Relaxed point defects in InGaAuAgO4 (P2/m)

Each is one defect in a periodic cell, named by the atoms that it adds and removes. Nearby atoms may have rearranged, and its site needn't be the most stable one. Unless it was free, the lattice is the bulk crystal's, which may come from another functional.

Ga in place of one O atom (Ag8Au8Ga9In8O31, charge +3), loosely relaxed in r2SCAN:
64
Lattice="-3.6268 6.3231 -6.2078 -3.6268 -6.3231 -6.2078 -10.8837 0 -0.0059" pbc="T T T"
In -7.278 -0.002 -12.182
O -10.86 -0.001 -11.394
Ga -14.696 -0.002 -10.349
Au -6.007 -0.007 -9.489
Ag -13.299 -1.903 -9.281
Ag -8.277 -1.615 -9.304
Au -10.969 0.018 -9.343
Ag -8.274 1.625 -9.305
Ag -13.313 1.914 -9.281
O -5.555 -3.169 -7.296
O -10.923 -3.142 -7.333
O -11.023 -0.001 -7.276
O -5.604 -0.004 -7.267
O -10.925 3.142 -7.332
O -5.557 3.167 -7.299
O -8.064 -4.684 -7.241
O -13.456 -1.605 -7.2
O -8.043 -1.569 -7.244
O -13.454 1.603 -7.198
O -8.043 1.561 -7.242
O -8.062 4.684 -7.24
O -13.509 -4.825 -7.118
O -13.507 4.821 -7.112
Ga -11.785 -4.563 -6.466
Ga -11.785 4.56 -6.457
Ga -6.367 -4.741 -6.25
Ga -6.346 -1.548 -6.255
In -3.667 -0.002 -6.274
Ga -6.348 1.544 -6.259
Ga -6.369 4.737 -6.252
In -3.654 -3.157 -6.182
In -9.05 -3.123 -6.194
Ga -11.816 -1.531 -6.163
In -9.089 -0.003 -6.218
Ga -11.817 1.524 -6.162
In -9.052 3.121 -6.202
In -3.657 3.153 -6.183
O -10.267 -4.908 -5.208
O -4.747 -4.7 -5.174
O -12.549 -3.176 -5.199
O -7.151 -3.144 -5.192
O -10.132 -1.605 -5.205
O -4.687 -1.574 -5.229
O -7.184 -0.004 -5.153
O -10.132 1.6 -5.207
O -4.692 1.569 -5.234
O -7.157 3.14 -5.194
O -12.55 3.166 -5.195
O -4.751 4.696 -5.175
O -10.267 4.901 -5.206
O -12.62 -0.005 -5.127
Au -7.195 -3.106 -3.17
Au -7.195 3.12 -3.171
Au -12.666 -3.174 -3.141
Ag -4.532 -1.569 -3.145
Ag -10.094 -1.475 -3.064
Au -7.346 0.006 -3.13
Au -1.84 0.005 -3.068
Ag -10.083 1.485 -3.068
Ag -4.509 1.589 -3.149
Au -12.67 3.188 -3.138
O -7.476 -0.001 -1.052
O -1.934 -0.001 -1.015
In -5.424 -0.002 -0.226

Ga in place of one O atom (Ag8Au8Ga9In8O31, charge -1), loosely relaxed in r2SCAN:
64
Lattice="-3.6268 6.3231 -6.2078 -3.6268 -6.3231 -6.2078 -10.8837 0 -0.0059" pbc="T T T"
In -12.633 0.108 -12.307
In -7.17 -0.028 -11.967
O -15.801 0.167 -11.547
O -10.662 -0.02 -11.362
Ga -15.245 0.474 -9.71
Ag -13.085 1.676 -9.716
Au -16.294 -3.087 -9.366
Au -16.284 3.07 -9.392
Ag -8.498 -2.033 -9.255
Ag -13.488 -1.586 -9.342
Au -6.649 -0.18 -9.254
Au -10.799 -0.036 -9.323
Ag -8.407 1.88 -9.317
O -13.559 -4.803 -7.251
O -7.928 -4.74 -7.252
O -10.959 -3.2 -7.304
O -5.526 -3.107 -7.323
O -10.983 -0.025 -7.284
O -13.386 1.615 -7.254
O -5.548 3.112 -7.344
O -10.959 3.228 -7.302
O -13.406 -1.596 -7.219
O -5.58 -0.027 -7.164
O -8.036 1.569 -7.2
O -8.001 4.8 -7.204
O -8.093 -1.701 -7.121
O -13.434 4.859 -7.128
Ga -11.83 -4.728 -6.549
Ga -6.265 -4.748 -6.321
In -14.494 -3.15 -6.26
In -14.493 0.023 -6.306
In -14.469 3.164 -6.3
Ga -6.307 4.738 -6.289
Ga -11.705 4.779 -6.285
Ga -11.776 -1.578 -6.185
Ga -6.328 -1.578 -6.21
In -9.068 -0.035 -6.238
Ga -6.328 1.545 -6.222
Ga -11.788 1.595 -6.216
In -9.033 3.168 -6.245
In -9.063 -3.286 -5.975
O -4.698 -4.652 -5.261
O -10.121 1.585 -5.259
O -10.042 4.753 -5.263
O -12.514 -3.224 -5.23
O -10.141 -1.575 -5.174
O -4.594 -1.572 -5.207
O -12.581 -0.005 -5.158
O -7.172 -0.009 -5.171
O -4.628 1.593 -5.237
O -7.145 3.111 -5.194
O -12.524 3.214 -5.193
O -4.736 4.585 -5.235
O -7.019 -3.117 -5.147
Au -7.18 0.022 -3.167
Au -7.322 3.084 -3.159
Au -7.202 -3.025 -3.123
Ag -4.458 -1.508 -3.109
Au -12.646 -0.021 -3.098
Ag -4.426 1.482 -3.141
Ag -10.082 1.553 -3.147
Ag -10.007 -1.5 -3.043
O -7.202 0.063 -1.158
O -1.825 -0.026 -1.048

Ga in place of one O atom (Ag8Au8Ga9In8O31, charge +2, atomic moments summing to 0.8 μB), loosely relaxed in r2SCAN:
64
Lattice="-3.6268 6.3231 -6.2078 -3.6268 -6.3231 -6.2078 -10.8837 0 -0.0059" pbc="T T T"
In -7.227 -0.003 -12.074
O -10.866 -0.001 -11.399
Ga -14.547 0.003 -10.186
Au -5.99 0.003 -9.584
Au -16.299 -3.122 -9.35
Ag -13.274 -2.024 -9.276
Ag -8.289 -1.632 -9.299
Au -10.974 0.009 -9.344
Ag -8.288 1.639 -9.301
Ag -13.277 2.035 -9.277
O -5.563 -3.158 -7.307
O -10.93 -3.139 -7.337
O -11.033 0 -7.27
O -5.617 -0.003 -7.305
O -10.931 3.14 -7.333
O -5.565 3.156 -7.312
O -8.06 -4.689 -7.248
O -13.459 -1.611 -7.182
O -8.064 -1.58 -7.226
O -13.457 1.609 -7.181
O -8.064 1.573 -7.227
O -8.056 4.69 -7.246
O -13.508 -4.826 -7.112
O -13.504 4.824 -7.109
Ga -11.78 -4.578 -6.455
Ga -11.781 4.574 -6.442
Ga -6.365 -4.746 -6.261
Ga -6.354 -1.545 -6.275
In -14.561 -0.002 -6.316
Ga -6.355 1.541 -6.279
Ga -6.364 4.743 -6.262
In -3.662 -3.159 -6.184
In -9.063 -3.141 -6.176
Ga -11.824 -1.533 -6.159
In -9.099 -0.003 -6.223
Ga -11.826 1.527 -6.156
In -9.065 3.137 -6.183
In -3.663 3.157 -6.186
O -10.264 -4.89 -5.249
O -4.771 -4.681 -5.186
O -12.551 -3.177 -5.199
O -7.15 -3.138 -5.194
O -10.141 -1.599 -5.195
O -4.697 -1.563 -5.242
O -7.186 -0.003 -5.168
O -10.141 1.594 -5.196
O -4.701 1.56 -5.246
O -7.156 3.132 -5.199
O -12.553 3.167 -5.192
O -4.773 4.676 -5.186
O -10.261 4.884 -5.244
O -12.631 -0.006 -5.121
Au -7.171 -3.098 -3.17
Ag -4.523 -1.565 -3.155
Ag -4.508 1.583 -3.159
Au -7.178 3.112 -3.175
Au -12.667 -3.186 -3.148
Ag -10.108 -1.453 -3.053
Au -7.343 0.005 -3.146
Au -1.845 0.005 -3.06
Ag -10.1 1.458 -3.055
O -7.479 -0.003 -1.079
O -1.921 0 -1.012
In -5.438 -0.001 -0.221

Ga in place of one Ag atom (Ag7Au8Ga9In8O32, charge +2), loosely relaxed in r2SCAN:
64
Lattice="-3.6268 6.3231 -6.2078 -3.6268 -6.3231 -6.2078 -10.8837 0 -0.0059" pbc="T T T"
In -7.242 -0.01 -12.339
O -16.189 -0.006 -11.354
O -10.759 -0.027 -11.342
Ag -8.096 -1.664 -9.315
Ag -13.608 -1.593 -9.311
Au -10.839 -0.071 -9.316
Au -16.294 -0.025 -9.316
Ag -13.622 1.583 -9.325
Ga -8.867 1.588 -9.316
Au -16.3 3.157 -9.318
O -8.171 1.581 -7.598
O -11.006 -3.175 -7.307
O -10.977 -0.031 -7.293
O -5.558 0.018 -7.273
O -5.559 3.145 -7.274
O -10.976 3.196 -7.293
O -8.009 -4.743 -7.196
O -5.514 -3.208 -7.208
O -13.456 -1.586 -7.199
O -7.998 -1.594 -7.212
O -13.415 1.58 -7.226
O -13.455 4.747 -7.199
O -7.995 4.755 -7.211
O -13.53 -4.74 -7.137
Ga -6.293 1.58 -6.251
Ga -11.796 -4.742 -6.222
Ga -6.351 -4.742 -6.214
In -9.08 -3.167 -6.233
Ga -11.784 -1.596 -6.201
Ga -6.332 -1.569 -6.226
In -14.475 0.006 -6.22
In -9.064 -0.011 -6.24
Ga -11.773 1.58 -6.187
In -14.475 3.155 -6.22
In -9.063 3.17 -6.24
Ga -6.33 4.729 -6.227
Ga -11.784 4.756 -6.201
In -3.616 -3.15 -6.129
O -10.065 1.579 -5.259
O -10.116 -4.742 -5.221
O -10.1 -1.591 -5.22
O -4.678 -1.557 -5.203
O -7.161 0.073 -5.219
O -4.636 1.581 -5.225
O -7.161 3.08 -5.22
O -10.1 4.748 -5.221
O -4.679 4.719 -5.207
O -12.562 -3.159 -5.148
O -7.129 -3.143 -5.134
O -12.544 0.004 -5.138
O -12.543 3.154 -5.14
O -4.714 -4.743 -4.889
Au -7.212 -3.074 -3.108
Ag -9.987 -1.572 -3.103
Ag -4.471 -1.513 -3.106
Au -12.645 0.028 -3.08
Au -7.29 0.069 -3.148
Ag -10.005 1.582 -3.092
Ag -4.495 1.579 -3.111
Au -12.642 3.111 -3.08
Au -7.291 3.11 -3.149
O -7.381 0.015 -1.098
O -1.886 0.052 -0.999
In -5.454 0.004 -0.023

Ga in place of one Ag atom (Ag7Au8Ga9In8O32, charge +1, atomic moments summing to 0.9 μB), loosely relaxed in r2SCAN:
64
Lattice="-3.6268 6.3231 -6.2078 -3.6268 -6.3231 -6.2078 -10.8837 0 -0.0059" pbc="T T T"
In -7.241 -0.005 -12.359
O -16.185 -0.005 -11.36
O -10.764 -0.021 -11.36
Au -16.294 -3.171 -9.299
Ag -13.594 -1.579 -9.313
Ag -8.119 -1.625 -9.316
Au -10.831 -0.052 -9.308
Au -16.312 0.005 -9.323
Ag -13.61 1.586 -9.326
Ga -8.774 1.589 -9.303
O -8.073 1.58 -7.416
O -10.998 -3.167 -7.293
O -10.993 -0.02 -7.265
O -5.554 -0.001 -7.279
O -10.994 3.183 -7.265
O -5.552 3.163 -7.28
O -13.494 -4.743 -7.166
O -8.011 -4.743 -7.211
O -5.524 -3.193 -7.233
O -13.46 -1.588 -7.202
O -8.007 -1.583 -7.212
O -13.439 1.579 -7.221
O -13.458 4.747 -7.198
O -8.007 4.744 -7.214
Ga -6.329 1.58 -6.269
Ga -11.784 -4.744 -6.222
Ga -6.346 -4.744 -6.216
In -9.07 -3.164 -6.229
In -3.615 -3.16 -6.151
Ga -11.784 -1.587 -6.203
Ga -6.337 -1.577 -6.222
In -14.497 0.002 -6.222
In -9.064 -0.007 -6.221
Ga -11.785 1.579 -6.194
In -14.496 3.156 -6.22
In -9.065 3.167 -6.221
Ga -11.784 4.748 -6.202
Ga -6.337 4.735 -6.223
O -10.106 -4.744 -5.224
O -12.558 -3.162 -5.154
O -7.135 -3.149 -5.154
O -10.101 -1.59 -5.213
O -4.677 -1.571 -5.209
O -7.149 0.039 -5.194
O -10.089 1.579 -5.234
O -4.666 1.578 -5.235
O -7.149 3.114 -5.197
O -10.102 4.749 -5.216
O -4.678 4.728 -5.209
O -12.569 0.001 -5.144
O -12.567 3.154 -5.143
O -4.686 -4.746 -5.024
Au -12.683 -3.154 -3.117
Au -7.21 -3.114 -3.102
Ag -9.977 -1.575 -3.101
Ag -4.495 -1.552 -3.109
Au -12.671 0.022 -3.091
Au -7.263 0.02 -3.135
Ag -9.993 1.581 -3.094
Ag -4.51 1.579 -3.122
Au -7.263 3.132 -3.135
O -7.372 0.009 -1.087
O -1.897 0.032 -1.023
In -5.444 0.001 -0.024

Ga in place of one Au atom (Ag8Au7Ga9In8O32, charge +2), loosely relaxed in r2SCAN:
64
Lattice="-3.6268 6.3231 -6.2078 -3.6268 -6.3231 -6.2078 -10.8837 0 -0.0059" pbc="T T T"
In -7.269 -0.008 -12.362
O -10.777 -0.02 -11.366
O -16.284 0.109 -11.06
Ag -13.569 -1.635 -9.326
Ag -8.193 -1.633 -9.307
Au -10.883 -0.032 -9.317
Ga -5.449 0.631 -9.315
Ag -8.221 1.543 -9.314
Ag -13.544 1.556 -9.318
Au -10.883 3.141 -9.316
O -5.482 0.12 -7.57
O -11.007 -3.176 -7.263
O -5.573 -3.185 -7.276
O -10.988 -0.015 -7.269
O -10.984 3.133 -7.276
O -5.535 3.175 -7.291
O -13.465 -4.78 -7.16
O -8.043 -4.758 -7.214
O -13.451 -1.605 -7.227
O -8.004 -1.588 -7.212
O -13.445 1.586 -7.231
O -7.999 1.559 -7.24
O -8.032 4.723 -7.227
O -13.437 4.774 -7.13
In -14.495 -0.008 -6.272
Ga -6.368 -4.774 -6.22
Ga -11.788 -4.73 -6.224
In -9.08 -3.178 -6.21
In -3.643 -3.169 -6.236
Ga -6.384 -1.655 -6.188
Ga -11.778 -1.577 -6.216
In -9.058 -0.016 -6.201
Ga -11.768 1.552 -6.206
Ga -6.349 1.591 -6.206
In -9.058 3.145 -6.215
In -14.494 3.154 -6.187
Ga -11.757 4.674 -6.229
Ga -6.361 4.744 -6.209
In -9.08 6.307 -6.223
O -4.699 -1.549 -5.293
O -4.673 1.542 -5.264
O -10.14 -4.762 -5.187
O -4.693 -4.74 -5.192
O -10.108 -1.599 -5.2
O -12.588 -0.029 -5.156
O -7.088 -0.015 -5.194
O -10.092 1.566 -5.211
O -7.134 3.143 -5.163
O -10.134 4.735 -5.21
O -4.688 4.718 -5.198
O -12.604 -3.153 -5.132
O -7.153 -3.197 -5.148
O -12.562 3.134 -5.147
Au -1.82 -3.12 -3.106
Ag -9.921 -1.538 -3.073
Ag -4.59 -1.538 -3.144
Au -12.698 -0.05 -3.113
Au -7.259 -0.018 -3.108
Ag -9.965 1.554 -3.087
Ag -4.557 1.556 -3.129
Au -12.694 3.115 -3.111
Au -7.254 3.121 -3.109
O -1.922 -0.025 -1.063
O -7.423 -0.009 -1.021

Ga in place of one Au atom (Ag8Au7Ga9In8O32, charge +1, atomic moments summing to 0.8 μB), loosely relaxed in r2SCAN:
64
Lattice="-3.6268 6.3231 -6.2078 -3.6268 -6.3231 -6.2078 -10.8837 0 -0.0059" pbc="T T T"
In -7.253 -0.009 -12.39
O -10.77 -0.013 -11.363
O -16.231 0.028 -11.211
Ag -13.56 -1.618 -9.323
Ag -8.196 -1.61 -9.31
Au -10.881 -0.011 -9.317
Ga -5.544 0.534 -9.317
Ag -8.201 1.531 -9.318
Ag -13.572 1.551 -9.316
Au -16.318 3.148 -9.32
Au -10.879 3.158 -9.316
O -5.529 0.034 -7.417
O -10.996 -3.175 -7.267
O -5.561 -3.177 -7.279
O -10.992 -0.009 -7.271
O -10.994 3.152 -7.27
O -5.545 3.17 -7.267
O -13.462 -4.766 -7.192
O -8.027 -4.752 -7.209
O -13.456 -1.592 -7.225
O -8.019 -1.587 -7.214
O -13.455 1.58 -7.221
O -8.012 1.565 -7.222
O -13.449 4.748 -7.169
O -8.023 4.73 -7.219
Ga -6.356 -4.757 -6.216
Ga -11.788 -4.748 -6.219
In -14.516 -3.17 -6.237
In -9.07 -3.173 -6.205
Ga -11.783 -1.584 -6.22
Ga -6.356 -1.602 -6.227
In -14.508 -0.007 -6.248
In -9.064 -0.011 -6.201
Ga -11.782 1.566 -6.212
Ga -6.347 1.575 -6.204
In -9.066 3.149 -6.216
In -3.619 3.151 -6.19
Ga -11.78 4.72 -6.193
Ga -6.352 4.738 -6.206
O -4.683 -1.574 -5.255
O -10.125 -4.758 -5.2
O -4.682 -4.744 -5.21
O -12.59 -3.157 -5.161
O -7.138 -3.173 -5.153
O -10.114 -1.593 -5.206
O -12.587 -0.022 -5.157
O -7.113 -0.014 -5.173
O -10.11 1.571 -5.215
O -4.672 1.556 -5.233
O -7.139 3.145 -5.157
O -10.115 4.735 -5.208
O -4.678 4.73 -5.201
O -12.572 3.14 -5.148
Ag -9.944 -1.568 -3.087
Ag -4.566 -1.559 -3.129
Au -7.254 -0.011 -3.107
Au -1.816 -0.043 -3.106
Ag -9.968 1.562 -3.102
Ag -4.546 1.568 -3.115
Au -7.254 3.144 -3.108
Au -12.696 3.164 -3.112
O -1.922 -0.017 -1.06
O -7.395 -0.011 -1.041
In -5.445 -0.01 -0.013

Au in place of one O atom (Ag8Au9Ga8In8O31, charge +1), loosely relaxed in r2SCAN:
64
Lattice="-3.6268 6.3231 -6.2078 -3.6268 -6.3231 -6.2078 -10.8837 0 -0.0059" pbc="T T T"
O -16.262 -0.08 -11.41
O -10.753 -0.08 -11.38
Au -13.959 1.174 -10.558
Ag -8.211 -1.663 -9.281
Ag -13.556 -1.494 -9.348
Au -10.885 -0.062 -9.334
Au -5.478 -0.078 -9.347
Ag -8.131 1.499 -9.339
Au -16.31 3.091 -9.326
Au -10.708 3.12 -9.313
Ag -13.376 3.047 -8.891
O -13.543 -4.788 -7.279
O -5.577 -3.22 -7.282
O -11.023 -0.057 -7.292
O -5.578 -0.066 -7.305
O -10.984 3.127 -7.284
O -5.54 3.097 -7.269
O -8.069 -4.77 -7.162
O -10.972 -3.27 -7.242
O -8.058 -1.709 -7.165
O -13.458 -1.646 -7.238
O -8.015 1.509 -7.234
O -13.469 1.552 -7.189
O -13.47 4.688 -7.223
O -8.004 4.652 -7.247
Ga -11.892 -4.785 -6.376
In -9.083 -0.075 -6.273
In -14.519 -0.041 -6.283
In -9.024 6.221 -6.288
Ga -6.355 -4.798 -6.213
In -3.662 -3.199 -6.213
Ga -11.807 -1.629 -6.213
Ga -6.362 -1.64 -6.229
Ga -11.805 1.513 -6.223
Ga -6.354 1.513 -6.22
In -9.061 3.079 -6.237
Ga -11.802 4.68 -6.22
Ga -6.347 4.664 -6.216
In -3.677 6.255 -6.241
In -3.642 3.094 -6.106
In -9.087 -3.254 -6.021
O -10.125 1.513 -5.252
O -10.113 4.677 -5.258
O -4.674 -4.806 -5.231
O -12.612 -3.225 -5.18
O -10.157 -1.615 -5.216
O -4.68 -1.608 -5.245
O -12.613 -0.059 -5.16
O -7.155 -0.059 -5.175
O -4.702 1.492 -5.201
O -12.566 3.122 -5.152
O -7.147 3.099 -5.156
O -4.692 4.692 -5.199
O -7.074 -3.225 -5.14
Ag -10.048 -0.723 -3.174
Ag -10.012 1.971 -3.17
Ag -4.494 -1.63 -3.148
Au -7.237 -0.031 -3.135
Au -1.887 -0.039 -3.121
Ag -4.571 1.539 -3.082
Au -7.228 3.088 -3.1
Au -1.833 3.129 -3.109
O -1.973 -0.051 -1.08
O -7.363 -0.005 -1.077

Au in place of one In atom (Ag8Au9Ga8In7O32, charge -1, atomic moments summing to 0.9 μB), loosely relaxed in r2SCAN:
64
Lattice="-3.6268 6.3231 -6.2078 -3.6268 -6.3231 -6.2078 -10.8837 0 -0.0059" pbc="T T T"
O -10.802 -0.004 -11.358
O -15.881 -0.009 -11.268
Ag -8.148 -1.532 -9.351
Ag -13.582 -1.608 -9.308
Au -16.206 -0.005 -9.288
Au -10.886 -0.002 -9.322
Ag -13.571 1.599 -9.313
Ag -8.179 1.573 -9.335
Au -16.322 3.158 -9.32
O -5.566 -3.154 -7.277
O -11.003 -3.147 -7.269
O -10.996 -0.004 -7.277
O -10.987 3.137 -7.264
O -5.568 3.163 -7.279
O -13.405 -4.739 -7.177
O -8.085 -4.703 -7.219
O -13.473 -1.597 -7.196
O -8.017 -1.56 -7.223
O -5.562 0.004 -7.245
O -13.467 1.586 -7.202
O -8.016 1.566 -7.214
O -13.38 4.715 -7.201
O -8.084 4.701 -7.215
Ga -6.383 -4.756 -6.264
Ga -6.379 4.768 -6.27
Ga -11.759 -4.768 -6.155
In -3.63 -3.198 -6.2
In -9.072 -3.131 -6.223
Ga -11.795 -1.587 -6.214
Ga -6.347 -1.581 -6.212
In -9.07 0 -6.213
In -3.628 0 -6.209
Ga -11.791 1.581 -6.213
Ga -6.344 1.586 -6.212
In -9.066 3.13 -6.202
In -14.508 3.197 -6.226
Ga -11.755 4.757 -6.162
O -10.054 -4.702 -5.21
O -4.757 -4.716 -5.225
O -7.151 -3.137 -5.161
O -10.122 -1.568 -5.212
O -4.672 -1.587 -5.223
O -12.576 -0.005 -5.18
O -10.122 1.559 -5.202
O -4.666 1.596 -5.229
O -7.135 3.147 -5.156
O -10.053 4.702 -5.207
O -4.733 4.739 -5.249
O -12.571 -3.164 -5.147
O -7.144 0.003 -5.15
O -12.572 3.153 -5.149
Au -7.254 -3.164 -3.108
Ag -9.958 -1.577 -3.091
Ag -4.565 -1.602 -3.112
Au -7.247 -0.003 -3.104
Au -1.929 -0.002 -3.136
Ag -9.988 1.53 -3.074
Ag -4.555 1.606 -3.118
Au -12.695 3.159 -3.112
Au -7.254 3.159 -3.109
O -2.257 0.009 -1.156
O -7.337 0.003 -1.068
In -5.443 0 -0.005
Au 0 0 -0.002

In in place of one O atom (Ag8Au8Ga8In9O31, charge +1), loosely relaxed in r2SCAN:
64
Lattice="-3.6268 6.3231 -6.2078 -3.6268 -6.3231 -6.2078 -10.8837 0 -0.0059" pbc="T T T"
In -7.266 0.006 -12.398
In -12.73 0.089 -12.272
O -16.216 0.027 -11.401
O -10.706 0.023 -11.36
Ag -14.023 1.981 -10.465
Ag -13.698 -2.501 -9.416
Ag -8.129 -1.585 -9.348
Au -16.299 0.037 -9.323
Au -10.68 0.017 -9.318
Ag -8.119 1.603 -9.348
In -13.342 0.127 -8.8
O -13.521 -4.729 -7.281
O -11.036 -3.13 -7.333
O -5.581 -3.133 -7.3
O -10.995 0.016 -7.27
O -11.038 3.161 -7.304
O -5.576 3.185 -7.316
O -8.011 -4.766 -7.218
O -8.032 -1.566 -7.233
O -13.482 -1.458 -7.208
O -5.527 0.02 -7.245
O -8.025 1.6 -7.242
O -13.464 4.761 -7.244
O -8.052 4.844 -7.181
O -13.474 1.509 -7.136
Ga -11.844 -4.733 -6.402
In -9.065 -3.164 -6.294
In -14.543 -3.125 -6.276
In -14.526 3.172 -6.292
In -9.08 3.204 -6.301
Ga -6.343 -4.726 -6.218
Ga -11.793 -1.55 -6.197
Ga -6.363 -1.56 -6.225
In -9.06 0.025 -6.231
Ga -11.787 1.62 -6.174
Ga -6.364 1.603 -6.244
Ga -11.799 4.755 -6.239
Ga -6.36 4.77 -6.232
In -3.673 0.024 -5.935
O -10.144 4.743 -5.264
O -4.66 -4.704 -5.243
O -12.627 -3.113 -5.205
O -7.136 -3.148 -5.183
O -10.114 -1.563 -5.241
O -4.711 -1.613 -5.173
O -7.143 0.014 -5.174
O -10.102 1.616 -5.244
O -4.727 1.668 -5.193
O -12.616 3.181 -5.173
O -7.157 3.184 -5.208
O -4.675 4.731 -5.244
O -12.549 0.006 -5.113
Ag -9.967 1.148 -3.164
Au -7.271 3.202 -3.172
Au -7.276 -3.159 -3.141
Au -1.86 -3.115 -3.145
Ag -9.929 -1.692 -3.139
Ag -4.597 -1.564 -3.062
Au -7.233 0.017 -3.131
Au -1.811 0.002 -3.077
Ag -4.577 1.606 -3.093
Au -1.892 3.174 -3.131
O -7.355 0.045 -1.084
O -1.924 0.015 -1.056

In in place of one O atom (Ag8Au8Ga8In9O31, charge +3), loosely relaxed in r2SCAN:
64
Lattice="-3.6268 6.3231 -6.2078 -3.6268 -6.3231 -6.2078 -10.8837 0 -0.0059" pbc="T T T"
In -12.642 -0.014 -12.31
O -16.273 -0.168 -11.266
O -10.698 0.001 -11.319
In -15.1 1.578 -10.863
Ag -12.993 1.568 -9.421
Au -10.781 -2.996 -9.349
Ag -13.606 -1.584 -9.298
Ag -8.139 -1.622 -9.297
Au -10.766 -0.033 -9.289
Ag -8.089 1.579 -9.303
Au -5.551 -0.226 -9.203
O -13.51 -4.742 -7.297
O -5.562 -3.18 -7.256
O -10.918 -3.138 -7.267
O -10.971 -0.023 -7.264
O -10.969 3.191 -7.267
O -13.431 -1.595 -7.206
O -8.01 -1.608 -7.18
O -5.561 -0.029 -7.209
O -13.439 1.581 -7.244
O -7.977 1.579 -7.185
O -5.563 3.193 -7.214
O -13.431 4.762 -7.211
O -8.011 4.775 -7.178
O -8.088 -4.748 -7.103
Ga -6.308 -4.743 -6.189
In -3.623 -3.141 -6.199
Ga -6.319 -1.592 -6.19
Ga -11.799 -1.52 -6.171
In -14.492 0.015 -6.214
In -9.048 -0.003 -6.225
Ga -11.791 1.582 -6.224
Ga -6.331 1.58 -6.173
In -14.492 3.148 -6.221
In -9.047 3.162 -6.23
Ga -11.798 4.682 -6.172
Ga -6.319 4.755 -6.194
In -14.504 6.304 -6.204
In -9.013 -3.148 -6.116
O -10.106 1.58 -5.264
O -4.605 -4.744 -5.215
O -10.119 -1.612 -5.198
O -4.65 -1.57 -5.189
O -4.67 1.582 -5.195
O -4.651 4.731 -5.196
O -10.115 4.765 -5.196
O -7.074 -3.17 -5.115
O -12.644 -3.003 -5.063
O -12.574 0.026 -5.139
O -7.138 -0.038 -5.138
O -12.573 3.132 -5.145
O -7.136 3.195 -5.141
Ag -10.329 1.586 -3.201
Au -7.148 -3.132 -3.085
Ag -9.985 -1.581 -3.093
Ag -4.512 -1.533 -3.083
Au -7.162 -0.169 -3.136
Au -1.859 0.03 -3.09
Ag -4.517 1.576 -3.061
Au -1.855 3.139 -3.094
Au -1.928 -2.94 -3.001
Ga -8.142 1.583 -1.611
O -7.291 -0.016 -1.051
O -1.934 0.024 -1.048

In in place of one O atom (Ag8Au8Ga8In9O31, charge +2, atomic moments summing to 0.8 μB), loosely relaxed in r2SCAN:
64
Lattice="-3.6268 6.3231 -6.2078 -3.6268 -6.3231 -6.2078 -10.8837 0 -0.0059" pbc="T T T"
In -7.279 0.002 -12.395
In -12.72 0.059 -12.285
O -16.204 0.041 -11.392
O -10.719 0.021 -11.349
Ag -13.689 -2.467 -9.415
Ag -8.122 -1.575 -9.355
Au -16.271 0.038 -9.314
Au -10.701 -0.001 -9.316
Ag -8.131 1.606 -9.343
In -13.338 0.163 -8.839
O -13.548 -4.729 -7.289
O -11.021 -3.175 -7.304
O -5.589 -3.14 -7.3
O -8.017 -1.545 -7.25
O -10.989 -0.001 -7.276
O -11.035 3.164 -7.299
O -5.581 3.189 -7.312
O -8.04 -4.77 -7.193
O -13.472 -1.453 -7.25
O -5.509 0.018 -7.248
O -13.469 1.5 -7.178
O -8.018 1.593 -7.245
O -13.461 4.769 -7.233
O -8.054 4.829 -7.178
Ga -11.884 -4.751 -6.419
In -9.037 -3.138 -6.318
In -3.667 -3.125 -6.273
In -14.527 3.172 -6.299
In -9.078 3.191 -6.295
Ga -6.345 -4.726 -6.211
Ga -11.793 -1.556 -6.206
Ga -6.352 -1.557 -6.225
In -9.051 0.023 -6.223
Ga -11.786 1.615 -6.182
Ga -6.359 1.604 -6.237
Ga -11.801 4.746 -6.228
Ga -6.362 4.763 -6.228
In -3.666 0.022 -5.943
O -4.663 -4.706 -5.231
O -12.615 -3.125 -5.213
O -7.144 -3.142 -5.183
O -10.11 -1.597 -5.246
O -4.698 -1.617 -5.178
O -7.132 0.011 -5.169
O -10.103 1.603 -5.248
O -4.712 1.667 -5.198
O -12.622 3.162 -5.179
O -7.16 3.177 -5.19
O -10.147 4.744 -5.242
O -4.68 4.73 -5.238
O -12.549 -0.003 -5.125
Ag -10.446 -4.252 -4.23
Ag -9.983 1.176 -3.17
Au -7.258 3.163 -3.154
Au -7.278 -3.147 -3.138
Au -1.888 -3.096 -3.141
Ag -9.913 -1.654 -3.132
Ag -4.596 -1.566 -3.063
Au -7.224 0.025 -3.123
Au -1.818 0.004 -3.081
Ag -4.568 1.598 -3.09
Au -1.889 3.163 -3.133
O -1.939 0.02 -1.056
O -7.345 0.058 -1.064
